Relaxed structures from a DFT study of Ga on Al's site in Al2O3 (R-3c)

They can include metastable forms and reference structures, such as a clean host or a free molecule. Learned potentials proposed many of the starting structures, and made any amorphous part.

A periodic cell (Al75GaO114), relaxed in r2SCAN:
190
Lattice="4.7594 10.9914 -4.332 7.1392 -9.6175 -4.332 -11.8986 -1.3739 -4.332" pbc="T T T"
O -0.736 -1.487 -11.905
O 1.652 0.113 -11.907
O -0.922 1.373 -11.912
Al 0 -0.001 -11.071
Al 0.001 -2.747 -10.585
Al -2.379 1.373 -10.587
Al 2.379 1.372 -10.585
O -1.651 -5.385 -9.748
O -3.836 -4.122 -9.748
O 0.921 -4.122 -9.745
O -1.651 -2.86 -9.745
O 3.108 -2.86 -9.743
O -4.029 -1.263 -9.748
O 0.728 -1.262 -9.743
O 5.488 -1.263 -9.745
O -1.458 0 -9.745
O 3.301 0 -9.743
O -4.03 1.262 -9.746
O 0.729 1.263 -9.745
O 5.488 1.262 -9.745
O -1.65 2.858 -9.747
O 3.107 2.859 -9.745
O -3.837 4.114 -9.745
O 0.921 4.121 -9.748
O -1.649 5.382 -9.746
Al -4.754 -5.498 -8.906
Al 0 -5.496 -8.907
Al -2.379 -1.375 -8.906
Al 2.379 -1.374 -8.905
Al 7.138 -1.374 -8.907
Al -4.761 2.745 -8.903
Al 0 2.748 -8.907
Al 4.758 2.747 -8.906
Al -2.375 6.866 -8.899
Al -4.761 -8.244 -8.422
Al -2.379 -4.122 -8.423
Al 2.379 -4.122 -8.422
Al -4.754 0.002 -8.421
Al -0.001 0 -8.422
Al 4.76 0 -8.422
Al 9.517 0.001 -8.42
Al -2.38 4.12 -8.42
Al 2.379 4.121 -8.423
Al -4.76 8.243 -8.428
O -0.92 -9.611 -7.573
O -3.11 -8.354 -7.58
O -5.489 -6.759 -7.581
O -0.73 -6.758 -7.581
O -3.299 -5.497 -7.582
O 1.457 -5.497 -7.581
O -5.482 -4.237 -7.583
O -0.731 -4.234 -7.583
O 4.03 -4.232 -7.579
O -3.108 -2.637 -7.581
O 1.651 -2.637 -7.579
O 6.411 -2.637 -7.583
O -5.669 -1.367 -7.579
O -0.921 -1.375 -7.579
O 3.837 -1.373 -7.579
O 8.597 -1.374 -7.581
O -3.106 -0.111 -7.58
O 1.65 -0.112 -7.579
O 6.411 -0.111 -7.581
O -5.489 1.486 -7.58
O -0.73 1.486 -7.581
O 4.029 1.484 -7.579
O 8.788 1.486 -7.579
O -3.302 2.747 -7.579
O 1.458 2.749 -7.583
O 6.216 2.744 -7.58
O -5.488 4.011 -7.58
O -0.729 4.01 -7.581
O 4.029 4.009 -7.581
O 8.79 4.01 -7.58
O -7.869 5.605 -7.58
O -3.105 5.602 -7.573
O 1.648 5.605 -7.582
O -5.684 6.87 -7.575
O -0.92 6.87 -7.58
O -3.108 8.13 -7.575
Al -7.139 -6.871 -6.738
Al -2.38 -6.871 -6.739
Al 2.378 -6.87 -6.739
Al 0 -2.751 -6.743
Al -4.758 -2.749 -6.74
Al 4.761 -2.746 -6.743
Al 9.519 -2.748 -6.739
Al -7.139 1.375 -6.738
Al -2.379 1.375 -6.739
Al 2.376 1.374 -6.743
Al 7.139 1.373 -6.739
Al -4.76 5.497 -6.739
Al -0.001 5.496 -6.739
Al 4.757 5.494 -6.74
Al -2.382 9.617 -6.739
Al 2.378 -9.618 -6.255
Al -4.759 -5.497 -6.257
Al -0.003 -5.499 -6.259
Al 4.759 -5.497 -6.257
Al -2.381 -1.373 -6.257
Al 2.379 -1.374 -6.255
Al 7.143 -1.374 -6.259
Al -9.518 2.749 -6.257
Al -4.76 2.749 -6.255
Al 4.76 2.748 -6.257
Al -0.002 2.751 -6.259
Al -2.382 6.87 -6.254
Al 2.378 6.87 -6.257
Al -7.127 -1.368 -6.249
Al 7.138 6.856 -6.249
O 3.107 -8.133 -5.414
O 0.92 -6.872 -5.416
O 5.68 -6.868 -5.413
O -1.653 -5.609 -5.416
O 3.108 -5.609 -5.415
O 7.869 -5.606 -5.416
O -8.789 -4.041 -5.384
O -4.031 -4.012 -5.416
O 0.724 -4.016 -5.423
O 5.491 -4.013 -5.415
O -6.214 -2.749 -5.413
O -1.462 -2.749 -5.415
O 3.3 -2.748 -5.409
O -8.764 -1.469 -5.384
O -4.029 -1.485 -5.413
O 0.729 -1.485 -5.409
O 5.495 -1.487 -5.423
O -6.405 0.116 -5.413
O -1.653 0.112 -5.415
O 3.108 0.11 -5.409
O -8.597 1.377 -5.414
O -3.838 1.375 -5.414
O 0.919 1.38 -5.423
O 5.682 1.375 -5.415
O -6.41 2.638 -5.415
O -1.652 2.638 -5.416
O 3.108 2.64 -5.415
O -4.031 4.233 -5.413
O 0.728 4.235 -5.416
O 5.487 4.231 -5.413
O -1.458 5.497 -5.413
O 3.3 5.496 -5.416
O 0.728 6.759 -5.416
O 5.485 6.756 -5.413
O 3.105 8.354 -5.414
O 0.92 9.617 -5.415
Al 4.757 -8.242 -4.571
Al -2.385 -4.126 -4.574
Al 2.375 -4.132 -4.578
Al -9.519 0.006 -4.567
Al -4.757 0.001 -4.571
Al -0.007 0.009 -4.578
Al 4.77 0.001 -4.578
Al -2.38 4.123 -4.574
Al 2.378 4.128 -4.574
Al 4.753 8.241 -4.567
Al 2.379 -6.876 -4.089
Al -0.02 -2.753 -4.1
Al 4.773 -2.763 -4.1
Al -4.76 -2.747 -4.09
Al -7.138 1.375 -4.088
Al -2.385 1.377 -4.089
Al 2.385 1.393 -4.1
Al -0.001 5.496 -4.091
Al 4.76 5.495 -4.09
O -0.929 -4.126 -3.251
O 1.619 -2.914 -3.264
O 4.093 -1.262 -3.264
O 1.425 0.054 -3.264
O 1.65 2.867 -3.251
O 1.65 5.387 -3.25
O 1.65 -5.399 -3.247
O 3.836 -4.121 -3.247
O -3.11 -2.859 -3.249
O -5.49 -1.262 -3.248
O -0.728 -1.262 -3.247
O -3.303 0 -3.248
O -5.488 1.263 -3.247
O -0.742 1.27 -3.247
O 4.03 1.261 -3.247
O -3.112 2.862 -3.248
O -0.923 4.123 -3.249
O 3.838 4.122 -3.249
Ga 2.379 -1.374 -2.464
Al -2.382 -1.374 -2.406
Al -0.001 2.75 -2.408
Al -0.012 0.008 -1.917
O 0.894 -1.359 -1.052
O -1.658 -0.109 -1.081
O 0.728 1.489 -1.081

A periodic cell (Al75GaO114, charge +1, net moment 1 μB), relaxed in HSEsol:
190
Lattice="4.73 10.9236 -4.3021 7.0951 -9.5581 -4.3021 -11.8251 -1.3654 -4.3021" pbc="T T T"
O -0.723 -1.475 -11.833
O 1.633 0.132 -11.81
O -0.922 1.37 -11.826
Al -0.02 -0.001 -10.985
Al -0.002 -2.731 -10.509
Al 2.322 1.341 -10.476
Al -2.37 1.369 -10.512
O -1.642 -5.344 -9.682
O -3.813 -4.093 -9.679
O 0.918 -4.093 -9.677
O -1.642 -2.84 -9.68
O 3.088 -2.844 -9.675
O -4.008 -1.252 -9.681
O 0.721 -1.251 -9.676
O 5.453 -1.261 -9.672
O -1.453 0 -9.678
O 3.282 -0.004 -9.682
O 5.444 1.249 -9.696
O -4.009 1.256 -9.681
O 0.704 1.254 -9.664
O -1.645 2.846 -9.676
O 3.095 2.815 -9.707
O -3.812 4.095 -9.673
O 0.919 4.09 -9.678
O -1.644 5.353 -9.676
Al -4.726 -5.456 -8.843
Al -0.002 -5.452 -8.847
Al -2.367 -1.367 -8.844
Al 2.36 -1.372 -8.837
Al 7.099 -1.366 -8.84
Al -4.734 2.73 -8.842
Al -0.011 2.736 -8.833
Al 4.729 2.726 -8.847
Al -2.355 6.829 -8.836
Al -4.765 -8.175 -8.359
Al -2.366 -4.097 -8.368
Al 2.365 -4.1 -8.361
Al -4.718 0.008 -8.369
Al -0.006 -0.001 -8.354
Al 4.727 -0.004 -8.352
Al 9.458 0.002 -8.364
Al -2.366 4.097 -8.358
Al 2.358 4.095 -8.361
Al -4.741 8.19 -8.32
O -0.891 -9.602 -7.588
O -3.101 -8.298 -7.516
O -5.462 -6.707 -7.523
O -0.724 -6.731 -7.534
O -3.283 -5.463 -7.528
O 1.445 -5.467 -7.532
O -5.451 -4.207 -7.527
O -0.728 -4.217 -7.533
O 4.003 -4.206 -7.522
O -3.084 -2.62 -7.53
O 1.642 -2.621 -7.524
O 6.371 -2.617 -7.525
O -5.63 -1.362 -7.533
O -0.915 -1.369 -7.523
O 3.809 -1.367 -7.521
O 8.543 -1.362 -7.53
O -3.084 -0.111 -7.528
O 1.64 -0.114 -7.524
O 6.369 -0.111 -7.529
O -5.452 1.482 -7.535
O -0.725 1.478 -7.52
O 4.002 1.473 -7.529
O 8.736 1.479 -7.529
O -3.282 2.732 -7.526
O 1.449 2.729 -7.529
O 6.173 2.721 -7.533
O -5.454 3.987 -7.53
O -0.725 3.986 -7.525
O 4 3.976 -7.536
O 8.734 3.986 -7.527
O -7.818 5.578 -7.529
O -3.091 5.575 -7.527
O 1.636 5.572 -7.531
O -5.652 6.828 -7.519
O -0.918 6.83 -7.526
O -3.091 8.076 -7.515
Al -7.1 -6.826 -6.685
Al -2.364 -6.822 -6.689
Al 2.366 -6.829 -6.692
Al -4.714 -2.739 -6.693
Al -0.001 -2.741 -6.701
Al 4.731 -2.731 -6.691
Al 9.461 -2.724 -6.694
Al -7.092 1.384 -6.708
Al -2.365 1.367 -6.69
Al 2.362 1.365 -6.692
Al 7.096 1.364 -6.694
Al -4.732 5.458 -6.686
Al 0 5.463 -6.69
Al 4.724 5.456 -6.699
Al -2.338 9.523 -6.668
Al 2.37 -9.559 -6.216
Al -4.732 -5.465 -6.21
Al 0 -5.473 -6.22
Al 4.727 -5.46 -6.214
Al -2.363 -1.364 -6.217
Al 2.363 -1.367 -6.211
Al 7.096 -1.365 -6.213
Al -7.017 -1.339 -6.233
Al -9.463 2.748 -6.22
Al -4.721 2.734 -6.217
Al -0.001 2.733 -6.208
Al 4.731 2.733 -6.218
Al -2.366 6.813 -6.205
Al 2.365 6.83 -6.215
Al 7.092 6.799 -6.204
O 3.086 -8.084 -5.378
O 0.916 -6.835 -5.381
O 5.642 -6.824 -5.374
O -1.643 -5.588 -5.38
O 3.088 -5.58 -5.378
O 7.817 -5.571 -5.373
O -8.741 -3.968 -5.359
O -4.007 -3.987 -5.378
O 0.715 -3.994 -5.393
O 5.451 -3.984 -5.372
O -6.172 -2.723 -5.373
O -1.453 -2.737 -5.38
O 3.277 -2.726 -5.355
O -4.001 -1.479 -5.378
O 0.728 -1.477 -5.361
O 5.452 -1.477 -5.373
O -6.343 0.136 -5.391
O -1.642 0.111 -5.374
O 3.088 0.11 -5.363
O -8.544 1.388 -5.372
O -3.807 1.369 -5.377
O 0.921 1.367 -5.373
O 5.647 1.37 -5.377
O -6.369 2.631 -5.387
O -1.639 2.62 -5.372
O 3.092 2.621 -5.375
O -4.005 4.21 -5.375
O 0.725 4.21 -5.377
O 5.452 4.211 -5.381
O -1.446 5.46 -5.374
O 3.284 5.466 -5.382
O 0.725 6.717 -5.378
O 5.455 6.724 -5.376
O 3.099 8.31 -5.381
O 0.919 9.558 -5.378
O -8.605 -1.341 -5.178
Al 2.355 -4.12 -4.554
Al 4.74 0.009 -4.556
Al 4.723 -8.192 -4.538
Al -2.372 -4.108 -4.542
Al -4.711 0.001 -4.54
Al -0.009 0.006 -4.547
Al -9.527 0.105 -4.509
Al -2.365 4.096 -4.539
Al 2.365 4.107 -4.545
Al 4.729 8.195 -4.532
Al 2.362 -6.839 -4.062
Al -4.723 -2.731 -4.06
Al -0.038 -2.746 -4.088
Al 4.742 -2.744 -4.066
Al -7.062 1.392 -4.103
Al -2.364 1.372 -4.061
Al 2.375 1.392 -4.07
Al 0 5.465 -4.061
Al 4.731 5.468 -4.066
O 1.586 -2.931 -3.252
O 1.64 -5.373 -3.224
O -0.927 -4.107 -3.234
O 3.801 -4.087 -3.214
O -3.083 -2.842 -3.227
O -5.449 -1.256 -3.226
O -0.704 -1.252 -3.218
O 4.051 -1.235 -3.203
O -3.277 0.001 -3.226
O 1.455 0.054 -3.197
O -5.451 1.252 -3.231
O -0.721 1.257 -3.223
O 4.008 1.252 -3.208
O -3.088 2.844 -3.224
O 1.643 2.853 -3.223
O -0.919 4.102 -3.223
O 3.811 4.103 -3.232
O 1.641 5.357 -3.227
Ga 2.331 -1.442 -2.508
Al -2.361 -1.365 -2.389
Al -0.002 2.745 -2.394
Al -0.012 0.019 -1.904
O -1.642 -0.108 -1.073
O 0.713 1.492 -1.071
O 0.946 -1.315 -1.045

A periodic cell (Al75GaO114), relaxed in HSEsol:
190
Lattice="4.73 10.9236 -4.3021 7.0951 -9.5581 -4.3021 -11.8251 -1.3654 -4.3021" pbc="T T T"
O -0.731 -1.479 -11.823
O 1.643 0.114 -11.825
O -0.918 1.364 -11.83
Al 0.001 -0.001 -10.994
Al 0 -2.73 -10.513
Al -2.365 1.364 -10.515
Al 2.365 1.364 -10.513
O -1.641 -5.35 -9.68
O -3.811 -4.097 -9.68
O 0.917 -4.096 -9.678
O -1.641 -2.844 -9.678
O 3.088 -2.843 -9.676
O -4.005 -1.254 -9.68
O 0.723 -1.253 -9.676
O 5.453 -1.254 -9.678
O -1.448 0 -9.678
O 3.282 0 -9.676
O -4.006 1.253 -9.678
O 0.723 1.254 -9.678
O 5.453 1.253 -9.678
O -1.641 2.842 -9.679
O 3.087 2.842 -9.678
O -3.811 4.089 -9.678
O 0.917 4.096 -9.68
O -1.64 5.348 -9.678
Al -4.724 -5.464 -8.844
Al -0.001 -5.462 -8.844
Al -2.364 -1.366 -8.844
Al 2.365 -1.366 -8.843
Al 7.094 -1.366 -8.844
Al -4.731 2.728 -8.841
Al 0 2.731 -8.844
Al 4.729 2.73 -8.844
Al -2.361 6.824 -8.837
Al -4.731 -8.193 -8.365
Al -2.365 -4.097 -8.365
Al 2.364 -4.097 -8.364
Al -4.725 0.002 -8.364
Al -0.001 0 -8.364
Al 4.73 0 -8.364
Al 9.458 0.001 -8.363
Al -2.365 4.094 -8.363
Al 2.364 4.096 -8.365
Al -4.731 8.193 -8.37
O -0.916 -9.552 -7.521
O -3.09 -8.303 -7.528
O -5.454 -6.716 -7.529
O -0.724 -6.715 -7.528
O -3.281 -5.463 -7.529
O 1.447 -5.463 -7.529
O -5.447 -4.212 -7.531
O -0.725 -4.209 -7.53
O 4.005 -4.207 -7.526
O -3.088 -2.619 -7.528
O 1.642 -2.619 -7.527
O 6.372 -2.62 -7.531
O -5.636 -1.358 -7.526
O -0.917 -1.366 -7.526
O 3.812 -1.365 -7.527
O 8.542 -1.366 -7.528
O -3.086 -0.111 -7.528
O 1.64 -0.113 -7.527
O 6.372 -0.112 -7.529
O -5.454 1.478 -7.528
O -0.725 1.478 -7.529
O 4.005 1.476 -7.526
O 8.735 1.478 -7.527
O -3.283 2.73 -7.527
O 1.447 2.732 -7.53
O 6.176 2.727 -7.528
O -5.454 3.985 -7.528
O -0.724 3.984 -7.528
O 4.005 3.983 -7.528
O 8.736 3.984 -7.528
O -7.82 5.572 -7.528
O -3.085 5.569 -7.521
O 1.638 5.572 -7.529
O -5.651 6.828 -7.523
O -0.916 6.827 -7.528
O -3.089 8.078 -7.523
Al -7.094 -6.828 -6.691
Al -2.366 -6.828 -6.692
Al 2.363 -6.827 -6.692
Al -4.728 -2.732 -6.693
Al 0 -2.734 -6.695
Al 4.731 -2.729 -6.695
Al 9.46 -2.731 -6.692
Al -7.095 1.367 -6.691
Al -2.365 1.366 -6.692
Al 2.362 1.366 -6.695
Al 7.095 1.364 -6.692
Al -4.73 5.463 -6.692
Al -0.001 5.462 -6.692
Al 4.728 5.46 -6.693
Al -2.367 9.558 -6.692
Al 2.363 -9.559 -6.213
Al -4.73 -5.463 -6.214
Al -0.003 -5.465 -6.216
Al 4.729 -5.463 -6.215
Al -7.083 -1.359 -6.207
Al -2.366 -1.365 -6.215
Al 2.365 -1.366 -6.213
Al 7.098 -1.366 -6.216
Al -9.46 2.732 -6.214
Al -4.73 2.732 -6.213
Al -0.002 2.734 -6.216
Al 4.73 2.731 -6.215
Al -2.367 6.828 -6.211
Al 2.363 6.827 -6.214
Al 7.094 6.813 -6.207
O 3.087 -8.081 -5.376
O 0.916 -6.829 -5.378
O 5.646 -6.826 -5.376
O -1.643 -5.575 -5.378
O 3.089 -5.576 -5.378
O 7.819 -5.573 -5.379
O -4.007 -3.986 -5.379
O 0.719 -3.989 -5.385
O 5.456 -3.987 -5.378
O -6.175 -2.733 -5.376
O -1.451 -2.732 -5.378
O 3.281 -2.731 -5.371
O -4.005 -1.477 -5.376
O 0.724 -1.477 -5.371
O 5.46 -1.479 -5.385
O -6.366 0.117 -5.376
O -1.644 0.113 -5.378
O 3.088 0.111 -5.371
O -8.542 1.368 -5.376
O -3.813 1.366 -5.376
O 0.915 1.372 -5.385
O 5.649 1.367 -5.378
O -6.371 2.62 -5.377
O -1.643 2.621 -5.378
O 3.089 2.622 -5.378
O -4.007 4.208 -5.376
O 0.723 4.21 -5.378
O 5.453 4.207 -5.376
O -1.448 5.462 -5.376
O 3.281 5.462 -5.379
O 0.723 6.716 -5.378
O 5.45 6.713 -5.376
O 3.085 8.304 -5.376
O 0.916 9.558 -5.377
O -8.737 -4.014 -5.348
O -8.711 -1.462 -5.348
Al 4.728 -8.191 -4.539
Al -2.37 -4.101 -4.541
Al 2.36 -4.106 -4.546
Al -9.46 0.005 -4.535
Al -4.728 0 -4.539
Al -0.007 0.009 -4.546
Al 4.74 0.001 -4.546
Al -2.366 4.098 -4.542
Al 2.363 4.103 -4.541
Al 4.725 8.19 -4.535
Al 2.364 -6.833 -4.062
Al -4.731 -2.73 -4.062
Al -0.02 -2.736 -4.073
Al 4.743 -2.745 -4.073
Al -7.094 1.366 -4.061
Al -2.37 1.369 -4.062
Al 2.37 1.384 -4.073
Al -0.001 5.462 -4.063
Al 4.73 5.461 -4.062
O 1.641 -5.364 -3.224
O -0.924 -4.101 -3.229
O 3.811 -4.095 -3.224
O 1.611 -2.895 -3.241
O -3.09 -2.843 -3.227
O -5.455 -1.253 -3.226
O -0.723 -1.253 -3.224
O 4.066 -1.253 -3.241
O -3.284 0 -3.226
O 1.416 0.052 -3.241
O -5.453 1.254 -3.225
O -0.736 1.26 -3.224
O 4.006 1.252 -3.224
O -3.092 2.845 -3.226
O 1.64 2.85 -3.229
O -0.919 4.098 -3.226
O 3.812 4.097 -3.227
O 1.641 5.353 -3.227
Al -2.367 -1.366 -2.389
Ga 2.365 -1.366 -2.446
Al -0.001 2.733 -2.391
Al -0.012 0.008 -1.905
O -1.649 -0.11 -1.074
O 0.723 1.481 -1.074
O 0.891 -1.351 -1.046
